Relaxed point defects in LiIn2AlTe2Sb2 (P-421m)

Each is one defect in a periodic cell, named by the atoms that it adds and removes. Nearby atoms may have rearranged, and its site needn't be the most stable one. Unless it was free, the lattice is the bulk crystal's, which may come from another functional.

One interstitial H atom (Al8HIn16Li8Sb16Te16, charge +1), relaxed in r2SCAN+rVV10:
65
Lattice="12.6722 0 0 0 12.6722 0 0 0 12.7883" pbc="T T T"
Li 6.318 0.022 0.02
Li 9.532 3.108 0.012
Li 6.406 6.315 0.013
Li 9.593 9.417 0.047
Li 3.228 9.481 0.011
Li 0.018 12.615 0.015
Te 11.296 7.831 1.543
Te 1.544 10.973 1.55
Te 7.883 11.005 1.528
Te 11.179 1.603 1.574
Te 4.739 1.712 1.597
Te 7.887 4.644 1.554
Te 4.887 7.977 1.56
H 2.835 3.455 1.708
Te 1.575 4.657 1.733
Al 6.348 3.19 3.11
Al 0.009 9.479 3.08
Al 6.373 9.525 3.095
Al 12.583 3.061 3.223
In 9.497 6.331 3.199
In 3.126 12.635 3.233
In 9.484 12.651 3.215
In 3.308 6.489 3.371
Sb 7.813 1.664 4.714
Sb 11.154 4.677 4.749
Sb 7.85 8.021 4.713
Sb 4.858 11.003 4.71
Sb 11.173 10.967 4.695
Sb 1.498 1.641 4.781
Sb 4.883 4.659 4.772
Sb 1.472 8.045 4.773
In 6.313 0.021 6.412
In 3.15 3.193 6.43
In 9.46 3.169 6.405
In 6.36 6.383 6.425
In 12.652 6.351 6.431
In 9.49 9.52 6.413
In 3.168 9.553 6.418
In 12.624 12.646 6.414
Sb 4.657 1.53 8.092
Sb 10.961 1.497 8.07
Sb 1.637 4.845 8.095
Sb 7.992 4.851 8.093
Sb 4.677 7.887 8.075
Sb 10.995 7.868 8.098
Sb 1.633 11.18 8.091
Sb 7.97 11.179 8.08
In 6.31 3.207 9.615
In 12.603 3.186 9.58
Al 3.15 6.39 9.647
In 6.302 9.556 9.641
In 12.625 9.553 9.637
Al 3.133 0.028 9.672
Al 9.452 0.016 9.691
Al 9.475 6.374 9.691
Te 1.571 1.513 11.209
Te 7.95 1.542 11.238
Te 10.956 4.825 11.241
Te 4.675 4.927 11.228
Te 1.671 7.906 11.217
Te 7.976 7.893 11.243
Te 4.63 11.222 11.256
Te 10.954 11.196 11.267
Li 3.238 3.108 12.516
Li 0.09 6.259 12.596

One interstitial H atom (Al8HIn16Li8Sb16Te16, charge -1), relaxed in r2SCAN+rVV10:
65
Lattice="12.6722 0 0 0 12.6722 0 0 0 12.7883" pbc="T T T"
Li 3.178 9.506 0.036
Li 9.545 9.495 0
Li 6.336 12.662 0.034
Li 0.069 0.04 0.085
Li 3.13 3.102 0.09
Te 10.994 1.602 1.474
Te 1.564 4.848 1.474
H 1.548 1.623 1.551
Te 4.845 1.626 1.625
Te 7.847 4.705 1.619
Te 4.853 7.977 1.559
Te 11.139 7.994 1.62
Te 1.542 10.998 1.626
Te 7.861 10.988 1.561
Al 0.591 2.577 2.455
Al 6.353 3.158 3.129
Al 0.013 9.488 3.13
Al 6.387 9.452 3.105
In 3.174 6.375 3.228
In 9.466 12.665 3.228
In 9.627 6.215 3.325
In 3.186 12.656 3.307
Sb 11.431 4.408 4.49
Sb 4.837 4.671 4.725
Sb 7.885 7.956 4.715
Sb 4.9 10.938 4.735
Sb 11.168 11.001 4.725
Sb 1.499 1.669 4.793
Sb 7.84 1.689 4.764
Sb 1.481 8.002 4.767
In 9.595 3.276 6.292
In 12.565 6.246 6.289
In 6.33 0.008 6.41
In 12.61 0.025 6.432
In 3.142 3.23 6.434
In 6.328 6.359 6.403
In 3.161 9.512 6.416
In 9.48 9.513 6.408
Sb 8.009 4.829 8.039
Sb 11.01 7.829 8.038
Sb 4.656 1.527 8.064
Sb 10.945 1.561 8.078
Sb 1.608 4.898 8.076
Sb 4.664 7.852 8.1
Sb 1.639 11.185 8.065
Sb 7.986 11.179 8.1
In 6.311 3.206 9.585
In 12.622 3.221 9.589
Al 9.465 6.374 9.646
In 6.292 9.548 9.632
In 12.632 9.525 9.584
Al 3.126 0.041 9.655
Al 9.483 0.032 9.695
Al 3.137 6.357 9.695
Te 7.938 1.536 11.228
Te 1.614 1.559 11.176
Te 4.628 4.819 11.244
Te 10.956 4.884 11.238
Te 1.634 7.903 11.227
Te 7.968 7.877 11.23
Te 4.619 11.22 11.249
Te 11.022 11.212 11.243
Li 9.433 3.218 12.769
Li 6.347 6.298 12.784
Li 12.623 6.408 12.766

One interstitial H atom (Al8HIn16Li8Sb16Te16, atomic moments summing to 0.5 μB), loosely relaxed in r2SCAN+rVV10:
65
Lattice="12.6722 0 0 0 12.6722 0 0 0 12.7883" pbc="T T T"
Li 6.315 0.024 0.036
Li 9.507 3.131 0.03
Li 6.407 6.33 0.024
Li 3.213 9.514 0.02
Li 0.014 12.614 0.023
Li 9.589 9.422 0.056
Te 11.135 1.583 1.548
Te 4.995 8.124 1.493
Te 7.874 11.005 1.507
Te 4.758 1.705 1.604
Te 7.865 4.648 1.589
Te 11.288 7.853 1.582
Te 1.527 10.976 1.584
H 2.653 3.563 1.705
Te 1.376 4.663 1.747
In 3.315 6.495 3.114
Al 6.409 9.563 3.098
Al 12.527 3 3.194
Al 6.325 3.189 3.162
In 9.498 6.323 3.232
Al 0.019 9.474 3.152
In 3.141 12.646 3.245
In 9.464 12.646 3.163
Sb 7.826 1.65 4.725
Sb 4.823 4.715 4.728
Sb 1.543 7.998 4.743
Sb 7.848 8.023 4.728
Sb 4.863 11.002 4.726
Sb 11.151 10.995 4.702
Sb 1.498 1.651 4.776
Sb 11.157 4.651 4.757
In 6.318 0.022 6.423
In 3.174 3.204 6.407
In 9.459 3.162 6.414
In 0.014 6.349 6.402
In 6.35 6.348 6.406
In 3.166 9.534 6.414
In 9.509 9.513 6.416
In 12.641 12.636 6.408
Sb 4.656 1.534 8.094
Sb 10.978 1.492 8.073
Sb 1.649 4.836 8.093
Sb 7.991 4.846 8.097
Sb 11.014 7.845 8.084
Sb 4.693 7.877 8.075
Sb 1.648 11.178 8.095
Sb 7.981 11.171 8.086
In 6.322 3.193 9.627
In 12.623 3.178 9.592
Al 3.168 6.376 9.646
In 12.646 9.529 9.628
Al 3.151 0.018 9.675
Al 9.471 0.008 9.692
Al 9.498 6.355 9.679
In 6.317 9.539 9.653
Te 1.592 1.503 11.219
Te 4.679 4.914 11.242
Te 1.689 7.892 11.231
Te 8.007 7.869 11.24
Te 7.966 1.525 11.257
Te 10.964 4.814 11.253
Te 4.648 11.218 11.268
Te 10.972 11.176 11.261
Li 3.226 3.116 12.57
Li 0.065 6.283 12.611
